Relaxed point defects in Ni24Ru3OsZn4 (P4/mmm)

Each is one defect in a periodic cell, named by the atoms that it adds and removes. Nearby atoms may have rearranged, and its site needn't be the most stable one. Unless it was free, the lattice is the bulk crystal's, which may come from another functional.

One interstitial H atom (HNi48Os2Ru6Zn8, net moment 43.3 μB), relaxed in r2SCAN with the lattice free:
65
Lattice="-7.1349 -7.1349 -0.0015 -7.1348 7.1348 0 7.1341 -0.0007 -7.1289" pbc="T T T"
Ni 1.783 1.781 -7.114
Ni -0.011 -5.359 -5.351
Ni -1.794 -3.578 -5.357
Ni 1.778 -3.575 -5.363
Ni -3.576 -1.797 -5.357
Ni 3.558 -1.799 -5.355
Ni -5.357 -0.013 -5.351
Ni -3.572 1.776 -5.363
Ni 3.561 1.775 -5.355
Ni -1.797 3.556 -5.355
Ni 1.778 3.559 -5.355
Ni -0.01 -1.799 -5.348
Ni -1.797 -0.012 -5.348
Ni 1.779 -0.012 -5.348
Ni 5.337 -0.012 -5.348
Ni -0.009 1.776 -5.348
Ni -0.01 5.335 -5.348
Ni -1.793 -5.363 -3.579
Zn -3.576 -3.578 -3.576
Zn -0.011 -3.574 -3.58
Ni -5.361 -1.795 -3.579
Ni -1.791 -1.794 -3.576
Ni 1.776 -1.787 -3.579
Os -7.155 -0.023 -3.585
Zn -3.572 -0.014 -3.58
Os -0.008 -0.011 -3.576
Zn 3.559 -0.008 -3.576
Ni -5.363 1.769 -3.609
Ni -1.785 1.773 -3.579
Ni 1.775 1.773 -3.575
Zn -3.575 3.558 -3.577
Zn -0.006 3.557 -3.576
Ni -1.794 5.338 -3.576
H -5.283 1.849 -1.857
Ni -3.576 -5.359 -1.796
Ni -5.357 -3.578 -1.796
Ni -1.795 -3.576 -1.795
Ni -7.144 -1.798 -1.804
Ni -3.574 -1.798 -1.795
Ni -0.01 -1.795 -1.803
Ni -8.931 -0.011 -1.804
Ni -5.356 -0.035 -1.805
Ni -1.793 -0.012 -1.803
Ni 1.779 -0.009 -1.803
Ni -7.167 1.776 -1.805
Ni -3.538 1.774 -1.793
Ni -0.007 1.777 -1.803
Ni -5.359 3.594 -1.793
Ni -1.787 3.561 -1.795
Ni -3.571 5.345 -1.795
Ni -5.352 -5.355 -0.013
Ru -7.142 -3.577 -0.011
Zn -3.575 -3.578 -0.014
Ni -8.934 -1.802 -0.011
Ni -5.352 -1.802 -0.011
Ni -1.8 -1.802 -0.011
Ru -10.709 -0.01 -0.011
Ru -7.152 -0.02 -0.003
Ru -3.567 -0.022 0
Ru -0.007 -0.01 -0.012
Ni -8.934 1.781 -0.011
Ni -1.796 1.78 -0.008
Ru -7.154 3.565 0
Zn -3.571 3.561 -0.008
Ni -5.352 5.336 -0.008
